Relaxed structures from a DFT study of atomic O adsorbed on Mo(110) precovered with 7.1 CO per nm²

They can include metastable forms and reference structures, such as a clean host or a free molecule. Learned potentials proposed many of the starting structures, and made any amorphous part.

A slab (C8Mo64O9), relaxed in rev-vdW-DF2 with the first 32 atoms held:
81
Lattice="10.9074 0 0 -3.6358 10.2836 0 0 0 22.5" pbc="T T F"
Mo 0 0 6
Mo 2.727 0 6
Mo 5.454 0 6
Mo 8.181 0 6
Mo -0.909 2.571 6
Mo 1.818 2.571 6
Mo 4.545 2.571 6
Mo 7.272 2.571 6
Mo -1.818 5.142 6
Mo 0.909 5.142 6
Mo 3.636 5.142 6
Mo 6.363 5.142 6
Mo -2.727 7.713 6
Mo 0 7.713 6
Mo 2.727 7.713 6
Mo 5.454 7.713 6
Mo 0.909 1.285 8.226
Mo 3.636 1.285 8.226
Mo 6.363 1.285 8.226
Mo 9.089 1.285 8.226
Mo 0 3.856 8.226
Mo 2.727 3.856 8.226
Mo 5.454 3.856 8.226
Mo 8.181 3.856 8.226
Mo -0.909 6.427 8.226
Mo 1.818 6.427 8.226
Mo 4.545 6.427 8.226
Mo 7.272 6.427 8.226
Mo -1.818 8.998 8.226
Mo 0.909 8.998 8.226
Mo 3.636 8.998 8.226
Mo 6.363 8.998 8.226
Mo -0.872 2.56 10.441
Mo 4.564 2.595 10.429
Mo 3.615 5.126 10.437
Mo 5.48 7.724 10.426
Mo 8.153 7.723 10.433
Mo -0.926 10.268 10.434
Mo -0.001 0.002 10.457
Mo 5.445 0.034 10.483
Mo 1.845 2.556 10.486
Mo 7.295 2.557 10.476
Mo 0.921 5.144 10.486
Mo 9.08 5.143 10.494
Mo 6.34 5.155 10.476
Mo -0.01 7.698 10.469
Mo 2.746 7.71 10.495
Mo 4.554 10.27 10.461
Mo 6.381 1.278 12.614
Mo 2.801 3.837 12.621
Mo 5.469 3.813 12.605
Mo 8.19 3.831 12.608
Mo -0.976 6.494 12.608
Mo -1.825 8.978 12.624
Mo 3.631 8.983 12.595
Mo 6.371 8.984 12.621
Mo 0.899 1.345 12.714
Mo 9.098 1.283 12.683
Mo 0.051 3.881 12.663
Mo 1.766 6.408 12.691
Mo 7.268 6.378 12.716
Mo 0.94 9.002 12.695
Mo 3.642 1.256 12.81
Mo 4.516 6.421 12.805
O 0.305 5.52 13.833
C 2.719 0.088 14.168
C 4.632 2.317 14.236
C 3.52 5.369 14.217
C 5.401 7.633 14.158
C 8.128 1.686 14.416
C 8.048 5.585 14.413
C 1.875 8.536 14.427
C 0.221 2.02 14.507
O 5.8 8.36 15.039
O -1.415 9.665 15.018
O 3.041 4.852 15.182
O 5.015 2.781 15.263
O 7.75 1.831 15.513
O 8.389 5.199 15.465
O 2.28 8.347 15.509
O 0.02 2.344 15.608

A slab (C8Mo64O9), relaxed in rev-vdW-DF2 with the first 32 atoms held:
81
Lattice="10.9074 0 0 -3.6358 10.2836 0 0 0 22.5" pbc="T T F"
Mo 0 0 6
Mo 2.727 0 6
Mo 5.454 0 6
Mo 8.181 0 6
Mo -0.909 2.571 6
Mo 1.818 2.571 6
Mo 4.545 2.571 6
Mo 7.272 2.571 6
Mo -1.818 5.142 6
Mo 0.909 5.142 6
Mo 3.636 5.142 6
Mo 6.363 5.142 6
Mo -2.727 7.713 6
Mo 0 7.713 6
Mo 2.727 7.713 6
Mo 5.454 7.713 6
Mo 0.909 1.285 8.226
Mo 3.636 1.285 8.226
Mo 6.363 1.285 8.226
Mo 9.089 1.285 8.226
Mo 0 3.856 8.226
Mo 2.727 3.856 8.226
Mo 5.454 3.856 8.226
Mo 8.181 3.856 8.226
Mo -0.909 6.427 8.226
Mo 1.818 6.427 8.226
Mo 4.545 6.427 8.226
Mo 7.272 6.427 8.226
Mo -1.818 8.998 8.226
Mo 0.909 8.998 8.226
Mo 3.636 8.998 8.226
Mo 6.363 8.998 8.226
Mo 2.755 0.015 10.444
Mo 5.445 0.016 10.425
Mo -0.911 2.58 10.432
Mo 1.796 2.559 10.443
Mo 3.668 5.144 10.427
Mo -1.777 5.161 10.426
Mo 8.159 7.702 10.432
Mo 4.542 2.585 10.513
Mo 7.274 2.57 10.466
Mo 0.95 5.138 10.473
Mo 6.37 5.117 10.476
Mo -0.02 7.731 10.476
Mo 2.718 7.716 10.485
Mo 5.468 7.707 10.489
Mo -3.628 10.275 10.503
Mo 4.531 10.272 10.47
Mo 3.619 1.236 12.605
Mo 0.879 1.293 12.621
Mo -0.9 6.414 12.587
Mo 1.821 6.407 12.607
Mo 7.348 6.371 12.616
Mo 3.566 9.068 12.618
Mo 6.358 1.237 12.655
Mo 9.094 1.269 12.716
Mo 8.178 3.837 12.651
Mo -0.009 3.891 12.699
Mo 5.389 3.863 12.701
Mo 4.579 6.41 12.659
Mo 0.911 8.953 12.706
Mo 6.302 8.99 12.695
Mo 2.703 3.862 12.771
Mo -1.863 8.962 12.81
O 4.857 8.068 13.82
C 7.086 2.934 14.013
C 8.126 7.808 14.17
C -0.859 10.028 14.249
C 1.722 2.893 14.293
C 3.667 4.772 14.329
C -0.823 4.633 14.408
C 1.653 8.136 14.41
C 9.762 0.656 14.522
O 6.067 2.444 14.579
O 7.588 7.098 14.992
O 3.13 0.199 15.29
O 1.453 2.524 15.384
O 3.988 5.109 15.415
O -1.088 4.976 15.494
O 1.963 7.745 15.469
O 10.053 0.348 15.607

A slab (C8Mo64O9), relaxed in rev-vdW-DF2 with the first 32 atoms held:
81
Lattice="10.9074 0 0 -3.6358 10.2836 0 0 0 22.5" pbc="T T F"
Mo 0 0 6
Mo 2.727 0 6
Mo 5.454 0 6
Mo 8.181 0 6
Mo -0.909 2.571 6
Mo 1.818 2.571 6
Mo 4.545 2.571 6
Mo 7.272 2.571 6
Mo -1.818 5.142 6
Mo 0.909 5.142 6
Mo 3.636 5.142 6
Mo 6.363 5.142 6
Mo -2.727 7.713 6
Mo 0 7.713 6
Mo 2.727 7.713 6
Mo 5.454 7.713 6
Mo 0.909 1.285 8.226
Mo 3.636 1.285 8.226
Mo 6.363 1.285 8.226
Mo 9.089 1.285 8.226
Mo 0 3.856 8.226
Mo 2.727 3.856 8.226
Mo 5.454 3.856 8.226
Mo 8.181 3.856 8.226
Mo -0.909 6.427 8.226
Mo 1.818 6.427 8.226
Mo 4.545 6.427 8.226
Mo 7.272 6.427 8.226
Mo -1.818 8.998 8.226
Mo 0.909 8.998 8.226
Mo 3.636 8.998 8.226
Mo 6.363 8.998 8.226
Mo 5.449 0.004 10.416
Mo 1.83 2.592 10.43
Mo 4.548 2.555 10.445
Mo 7.247 2.584 10.443
Mo -2.708 7.737 10.435
Mo 0.011 7.695 10.441
Mo 7.255 10.268 10.409
Mo 2.718 0.015 10.501
Mo 8.168 0.005 10.477
Mo 10.005 2.549 10.495
Mo -1.811 5.148 10.454
Mo 3.661 5.138 10.464
Mo 6.375 5.147 10.478
Mo 0.91 5.151 10.505
Mo 2.745 7.714 10.473
Mo 5.474 7.71 10.451
Mo 3.65 1.238 12.627
Mo 9.084 1.297 12.594
Mo 2.839 3.79 12.618
Mo -1.845 8.983 12.591
Mo 0.936 9.003 12.64
Mo 3.606 8.992 12.62
Mo 6.377 8.998 12.597
Mo 6.347 1.287 12.656
Mo 5.429 3.822 12.715
Mo -0.004 3.894 12.699
Mo 8.225 3.855 12.69
Mo 1.81 6.388 12.702
Mo 7.241 6.364 12.714
Mo -0.979 6.492 12.72
Mo 4.507 6.471 12.698
Mo 0.92 1.319 12.821
O 0.462 5.484 13.865
C 10.838 0.151 14.141
C 6.302 5.29 14.121
C 1.878 2.476 14.153
C 3.656 7.078 14.432
C -1.853 7.207 14.417
C 7.052 0.712 14.479
C 9.011 3.293 14.469
C 0.483 9.597 14.536
O 5.769 4.43 14.848
O 2.395 3.221 14.965
O 6.681 9.812 15.036
O 3.272 7.355 15.503
O -2.133 7.521 15.508
O 7.371 0.453 15.569
O 9.373 3.059 15.553
O 0.262 9.887 15.639

A slab (C8Mo64O9), relaxed in rev-vdW-DF2 with the first 32 atoms held:
81
Lattice="10.9074 0 0 -3.6358 10.2836 0 0 0 22.5" pbc="T T F"
Mo 0 0 6
Mo 2.727 0 6
Mo 5.454 0 6
Mo 8.181 0 6
Mo -0.909 2.571 6
Mo 1.818 2.571 6
Mo 4.545 2.571 6
Mo 7.272 2.571 6
Mo -1.818 5.142 6
Mo 0.909 5.142 6
Mo 3.636 5.142 6
Mo 6.363 5.142 6
Mo -2.727 7.713 6
Mo 0 7.713 6
Mo 2.727 7.713 6
Mo 5.454 7.713 6
Mo 0.909 1.285 8.226
Mo 3.636 1.285 8.226
Mo 6.363 1.285 8.226
Mo 9.089 1.285 8.226
Mo 0 3.856 8.226
Mo 2.727 3.856 8.226
Mo 5.454 3.856 8.226
Mo 8.181 3.856 8.226
Mo -0.909 6.427 8.226
Mo 1.818 6.427 8.226
Mo 4.545 6.427 8.226
Mo 7.272 6.427 8.226
Mo -1.818 8.998 8.226
Mo 0.909 8.998 8.226
Mo 3.636 8.998 8.226
Mo 6.363 8.998 8.226
Mo 2.758 0.017 10.444
Mo 5.434 0.008 10.428
Mo 7.264 2.546 10.435
Mo 1.807 2.552 10.434
Mo -1.793 5.163 10.431
Mo 3.664 5.151 10.416
Mo 8.16 7.697 10.44
Mo -0.919 2.607 10.477
Mo 4.539 2.583 10.504
Mo 0.941 5.129 10.487
Mo 6.379 5.117 10.504
Mo -0.015 7.725 10.473
Mo 2.714 7.716 10.49
Mo 5.468 7.713 10.485
Mo -3.629 10.277 10.495
Mo 4.536 10.273 10.473
Mo 3.641 1.25 12.611
Mo 0.895 1.29 12.615
Mo 6.357 1.258 12.639
Mo 0.02 3.864 12.618
Mo 5.454 3.904 12.632
Mo -0.886 6.395 12.608
Mo 1.81 6.412 12.614
Mo 7.337 6.405 12.62
Mo 3.571 9.067 12.612
Mo 9.107 1.278 12.703
Mo 4.581 6.433 12.658
Mo 0.909 8.958 12.71
Mo 6.319 8.979 12.691
Mo 8.192 3.836 12.812
Mo 2.742 3.868 12.757
Mo -1.846 8.985 12.782
O 4.855 8.083 13.821
C 7.146 2.761 14.137
C -1.618 4.832 14.21
C -2.804 7.928 14.223
C -0.887 10.046 14.248
C 1.685 2.957 14.253
C 3.783 4.713 14.3
C 1.701 8.152 14.4
C 9.829 0.669 14.487
O 6.504 2.101 14.938
O -1.153 5.271 15.218
O 7.669 7.416 15.209
O 3.081 0.234 15.289
O 1.32 2.652 15.337
O 4.158 5.025 15.377
O 2.032 7.774 15.458
O 10.128 0.372 15.573
